Relaxed structures: P-6m2 WC(10-10) on Pm-3m PbTiO3(100)

2 cells of WC(10-10) on 1 of PbTiO3(100), with [1-21-3] along [010]; the film is strained by −1.9% and −4.3% in the plane and +1.8% along its normal. The learned potential PET-MAD placed the film on the substrate, for up to three pairs of terminations. DFT then relaxed up to 6 Å on each side of the interface, with the rest of the substrate held and the rest of the film rigid, and the same atoms of each slab alone.

The interface (10 C, 15 O, 5 Pb, 5 Ti and 10 W atoms), relaxed in r2SCAN+rVV10:
45
Lattice="3.9296 0 0 0 3.9296 0 0 0 44.8" pbc="T T F"
Pb 0.438 0.048 7.011
O 1.829 1.958 6.997
O 3.89 1.934 8.918
Ti 2.093 1.986 8.871
O 1.842 3.921 8.88
Pb 0.21 0.032 10.925
O 1.879 1.951 10.893
O 1.965 0 12.854
O 0 1.965 12.854
Ti 1.965 1.965 12.854
Pb 0 0 14.819
O 1.965 1.965 14.819
O 1.965 0 16.783
O 0 1.965 16.783
Ti 1.965 1.965 16.783
Pb 0 0 18.748
O 1.965 1.965 18.748
O 1.913 0.034 20.704
Ti 2.033 1.899 20.69
O 3.895 2.015 20.703
O 1.891 2.036 22.684
Pb 0.167 3.77 22.754
Ti 2.098 1.834 24.597
O 1.947 0.006 24.685
O 3.925 1.984 24.689
C 1.914 2.017 26.725
C 3.876 0.055 26.817
W 1.91 0.057 27.395
W 3.874 2.021 27.393
C 2.893 1.038 29.12
C 0.934 2.997 29.118
W 0.933 1.035 29.983
W 2.896 2.998 29.983
C 3.879 0.051 31.676
C 1.915 2.016 31.676
W 1.913 0.054 32.548
W 3.878 2.019 32.548
C 2.893 1.035 34.24
C 0.928 3 34.24
W 0.929 1.038 35.119
W 2.894 3.002 35.119
C 3.875 0.054 36.816
C 1.91 2.019 36.816
W 1.912 0.056 37.613
W 3.877 2.021 37.613

The strained slab of P-6m2 WC(10-10) alone (10 C and 10 W atoms), relaxed in r2SCAN+rVV10:
20
Lattice="3.9296 0 0 0 3.9296 0 0 0 24" pbc="T T F"
C 3.869 0.073 6.55
C 1.905 2.038 6.55
W 1.905 0.073 7.222
W 3.869 2.038 7.222
C 2.887 1.055 8.935
C 0.922 3.02 8.935
W 0.922 1.055 9.803
W 2.887 3.02 9.803
C 3.87 0.071 11.497
C 1.905 2.036 11.497
W 1.903 0.074 12.369
W 3.868 2.039 12.369
C 2.884 1.055 14.061
C 0.919 3.02 14.061
W 0.92 1.058 14.941
W 2.885 3.022 14.941
C 3.865 0.074 16.638
C 1.901 2.039 16.638
W 1.903 0.076 17.434
W 3.868 2.041 17.434

The interface (10 C, 15 O, 5 Pb, 5 Ti and 10 W atoms), relaxed in r2SCAN+rVV10:
45
Lattice="3.9296 0 0 0 3.9296 0 0 0 44.8" pbc="T T F"
O 2.028 0.051 6.699
O 0.057 2.022 6.695
Ti 1.885 1.895 6.839
Pb 3.807 3.829 8.531
O 2.018 2.011 8.664
O 2.021 0.035 10.664
Ti 1.895 1.903 10.684
O 0.043 2.012 10.662
Pb 0 0 12.604
O 1.965 1.965 12.604
O 1.965 0 14.569
O 0 1.965 14.569
Ti 1.965 1.965 14.569
Pb 0 0 16.534
O 1.965 1.965 16.534
O 1.965 0 18.499
O 0 1.965 18.499
Ti 1.965 1.965 18.499
Pb 0.185 3.906 20.447
O 1.879 1.971 20.458
O 3.874 1.97 22.413
Ti 2.074 1.951 22.47
O 1.839 3.928 22.463
O 1.789 1.96 24.364
Pb 0.413 3.908 24.383
C 3.116 1.96 27.214
C 1.149 3.923 27.191
W 1.148 1.956 27.884
W 3.11 3.922 27.887
C 0.165 0.976 29.597
C 2.129 2.941 29.596
W 2.129 0.976 30.466
W 0.164 2.941 30.466
C 3.111 1.957 32.16
C 1.147 3.922 32.16
W 1.145 1.96 33.033
W 3.11 3.925 33.033
C 0.16 0.976 34.725
C 2.125 2.941 34.725
W 2.126 0.979 35.604
W 0.161 2.944 35.604
C 3.107 1.96 37.301
C 1.142 3.925 37.301
W 1.144 1.962 38.097
W 3.109 3.927 38.097
